Relaxed surfaces of Se3Nb4Ta4In (P4mm)

Miller indices refer to the conventional cell with roughly a = 4.8 Å, c = 9.8 Å. A slab's termination, or an adsorbate's site, needn't be the most stable one. Unless it was free, the lattice is the bulk crystal's, which may come from another functional.

A (001) slab (1 In, 4 Nb, 3 Se and 4 Ta atoms), relaxed in RPBE with the first 6 atoms held:
12
Lattice="4.8332 0 0 0 4.8332 0 0 0 22.7371" pbc="T T F"
Se 2.417 0 6.21
Se 0 2.417 6.21
Nb 0 0 7.419
Nb 2.417 2.417 7.42
Ta 2.417 0 9.081
Ta 0 2.417 9.081
Ta 2.417 2.417 10.601
Ta 0 0 10.685
Nb 2.417 0 12.267
Nb 0 2.417 12.267
Se 2.417 2.417 13.372
In 0 0 14.02

A (001) slab with H added as an adsorbate (1 H, 2 In, 8 Nb, 6 Se and 8 Ta atoms), relaxed in RPBE with the first 12 atoms held:
25
Lattice="4.8332 4.8332 0 -4.8332 4.8332 0 0 0 22.7371" pbc="T T F"
Se 0 2.417 6.21
Se -2.417 4.833 6.21
Se 2.417 4.833 6.21
Se 0 7.25 6.21
Nb 0 0 7.419
Nb -2.417 2.417 7.42
Nb 2.417 2.417 7.42
Nb 0 4.833 7.419
Ta 0 2.417 9.081
Ta -2.417 4.833 9.081
Ta 2.417 4.833 9.081
Ta 0 7.25 9.081
Ta -2.418 2.418 10.604
Ta 2.416 2.417 10.605
Ta 0 0 10.68
Ta 0 4.834 10.701
Nb -0.002 2.397 12.246
Nb -2.438 4.835 12.249
Nb 2.436 4.835 12.246
Nb -0.002 7.271 12.249
Se -2.418 2.418 13.381
Se 2.412 2.421 13.381
In -0.003 4.836 13.994
In -0.002 0.002 14.169
H 0.003 4.83 15.739

A (001) slab with H added as an adsorbate (1 H, 2 In, 8 Nb, 6 Se and 8 Ta atoms), relaxed in RPBE with the first 12 atoms held:
25
Lattice="4.8332 4.8332 0 -4.8332 4.8332 0 0 0 22.7371" pbc="T T F"
Se 0 2.417 6.21
Se -2.417 4.833 6.21
Se 2.417 4.833 6.21
Se 0 7.25 6.21
Nb 0 0 7.419
Nb -2.417 2.417 7.42
Nb 2.417 2.417 7.42
Nb 0 4.833 7.419
Ta 0 2.417 9.081
Ta -2.417 4.833 9.081
Ta 2.417 4.833 9.081
Ta 0 7.25 9.081
Ta 2.415 2.417 10.598
Ta 2.415 7.249 10.598
Ta -4.822 4.833 10.703
Ta -0.003 4.833 10.681
Nb -0.018 2.417 12.28
Nb 2.455 4.833 12.256
Nb -0.018 7.25 12.28
Nb -2.432 4.833 12.358
Se 2.39 2.444 13.351
Se 2.39 7.223 13.351
In -0.007 4.833 14.004
In 4.828 4.833 14.136
H -2.782 4.833 14.271

A (001) slab with H added as an adsorbate (1 H, 2 In, 8 Nb, 6 Se and 8 Ta atoms), relaxed in RPBE with the first 12 atoms held:
25
Lattice="4.8332 4.8332 0 -4.8332 4.8332 0 0 0 22.7371" pbc="T T F"
Se 0 2.417 6.21
Se -2.417 4.833 6.21
Se 2.417 4.833 6.21
Se 0 7.25 6.21
Nb 0 0 7.419
Nb -2.417 2.417 7.42
Nb 2.417 2.417 7.42
Nb 0 4.833 7.419
Ta 0 2.417 9.081
Ta -2.417 4.833 9.081
Ta 2.417 4.833 9.081
Ta 0 7.25 9.081
Ta 2.417 2.419 10.596
Ta 2.417 7.248 10.596
Ta -4.829 4.833 10.695
Ta -0.005 4.833 10.695
Nb 2.417 4.833 12.249
Nb 0 2.417 12.287
Nb 0 7.25 12.287
Nb -2.417 4.833 12.353
Se 2.417 2.449 13.349
Se 2.417 7.217 13.349
In -4.796 4.833 14.091
In -0.038 4.833 14.091
H -2.417 4.833 14.274

A (001) slab with N added as an adsorbate (2 In, 1 N, 8 Nb, 6 Se and 8 Ta atoms), relaxed in RPBE with the first 12 atoms held:
25
Lattice="4.8332 4.8332 0 -4.8332 4.8332 0 0 0 22.7371" pbc="T T F"
Se 0 2.417 6.21
Se -2.417 4.833 6.21
Se 2.417 4.833 6.21
Se 0 7.25 6.21
Nb 0 0 7.419
Nb -2.417 2.417 7.42
Nb 2.417 2.417 7.42
Nb 0 4.833 7.419
Ta 0 2.417 9.081
Ta -2.417 4.833 9.081
Ta 2.417 4.833 9.081
Ta 0 7.25 9.081
Ta 0 4.833 10.538
Ta -2.417 2.416 10.642
Ta 2.417 2.417 10.643
Ta 0 0 10.677
Nb 0.001 2.55 12.3
Nb -2.283 4.834 12.3
Nb 2.281 4.834 12.301
Nb 0.001 7.115 12.301
N 0 4.834 12.717
Se -2.415 2.418 13.519
Se 2.417 2.417 13.519
In 0 0 13.895
In -0.007 4.827 15.097

A (001) slab (2 In, 8 Nb, 6 Se and 8 Ta atoms), relaxed in RPBE with the first 12 atoms held:
24
Lattice="4.8332 4.8332 0 -4.8332 4.8332 0 0 0 22.7371" pbc="T T F"
Se 0 2.417 6.21
Se -2.417 4.833 6.21
Se 2.417 4.833 6.21
Se 0 7.25 6.21
Nb 0 0 7.419
Nb -2.417 2.417 7.42
Nb 2.417 2.417 7.42
Nb 0 4.833 7.419
Ta 0 2.417 9.081
Ta -2.417 4.833 9.081
Ta 2.417 4.833 9.081
Ta 0 7.25 9.081
Ta -2.417 2.417 10.602
Ta 2.417 2.417 10.602
Ta 0 0 10.686
Ta 0 4.833 10.685
Nb 0 2.416 12.265
Nb -2.417 4.833 12.265
Nb 2.417 4.833 12.265
Nb 0 7.25 12.265
Se -2.417 2.417 13.372
Se 2.416 2.416 13.372
In 0 0 14.023
In 0 4.833 14.023
